Relaxed crystal structures

Sc2HfB6 (P6/mmm), relaxed in r2SCAN:
{"group": "P6/mmm", "cell": {"a": 5.44, "c": 3.502}, "sites": [["Hf", "1a", 0, 0, 0], ["Sc", "2c", "1/3", "2/3", 0], ["B", "6k", 0.3326, 0, 0.5]]}

Mg2HfB6 (P6/mmm), relaxed in r2SCAN:
{"group": "P6/mmm", "cell": {"a": 5.374, "c": 3.472}, "sites": [["Hf", "1a", 0, 0, 0], ["Mg", "2c", "1/3", "2/3", 0], ["B", "6k", 0.3324, 0, 0.5]]}

LiMgHfB6 (P-6m2), relaxed in r2SCAN:
{"group": "P-6m2", "cell": {"a": 5.307, "c": 3.483}, "sites": [["Hf", "1a", 0, 0, 0], ["Mg", "1c", "1/3", "2/3", 0], ["Li", "1e", "2/3", "1/3", 0], ["B", "6m", 0.3357, 0.0015, 0.5]]}

MgHfAlB6 (P6mm), relaxed in r2SCAN:
{"group": "P6mm", "cell": {"a": 3.056, "c": 10.349}, "sites": [["Hf", "1a", 0, 0, 0], ["Mg", "1a", 0, 0, 0.3401], ["Al", "1a", 0, 0, 0.6655], ["B", "2b", "1/3", "2/3", 0.1698], ["B", "2b", "1/3", "2/3", 0.516], ["B", "2b", "1/3", "2/3", 0.8235]]}

Mg2HfB6 (R-3m), relaxed in r2SCAN:
{"group": "R-3m", "cell": {"a": 5.377, "c": 10.444}, "sites": [["Hf", "3a", 0, 0, 0], ["Mg", "6c", 0, 0, 0.3339], ["B", "18g", 0.3356, 0, 0.5]]}

Sc2HfB6 (R-3m), relaxed in r2SCAN:
{"group": "R-3m", "cell": {"a": 5.438, "c": 10.514}, "sites": [["Hf", "3a", 0, 0, 0], ["Sc", "6c", 0, 0, 0.3327], ["B", "18g", 0.3336, 0, 0.5]]}

Mg2HfB6 (Cmmm), relaxed in PBEsol:
{"group": "Cmmm", "cell": {"a": 3.101, "b": 15.994, "c": 3.466}, "sites": [["Hf", "2a", 0, 0, 0], ["Mg", "4i", 0, 0.3324, 0], ["B", "4j", 0, 0.112, 0.5], ["B", "4j", 0, 0.2232, 0.5], ["B", "4j", 0, 0.444, 0.5]]}

Mg2Hf3N5 (R-3m), relaxed in r2SCAN:
{"group": "R-3m", "cell": {"a": 3.177, "c": 38.59}, "sites": [["Hf", "3a", 0, 0, 0], ["Hf", "6c", 0, 0, 0.2013], ["Mg", "6c", 0, 0, 0.3993], ["N", "6c", 0, 0, 0.1007], ["N", "6c", 0, 0, 0.3018], ["N", "3b", 0, 0, 0.5]]}

Mg2HfB6 (P6/mmm), relaxed in r2SCAN:
{"group": "P6/mmm", "cell": {"a": 3.093, "c": 21.077}, "sites": [["Hf", "2e", 0, 0, 0.0826], ["Mg", "2e", 0, 0, 0.2508], ["Mg", "2e", 0, 0, 0.4172], ["B", "2c", "1/3", "2/3", 0], ["B", "4h", "1/3", "2/3", 0.1657], ["B", "4h", "1/3", "2/3", 0.3336], ["B", "2d", "1/3", "2/3", 0.5]]}

Mg2HfB6 (Cmmm), relaxed in r2SCAN:
{"group": "Cmmm", "cell": {"a": 3.105, "b": 16.027, "c": 3.488}, "sites": [["Hf", "2a", 0, 0, 0], ["Mg", "4i", 0, 0.3322, 0], ["B", "4j", 0, 0.1121, 0.5], ["B", "4j", 0, 0.2233, 0.5], ["B", "4j", 0, 0.4437, 0.5]]}
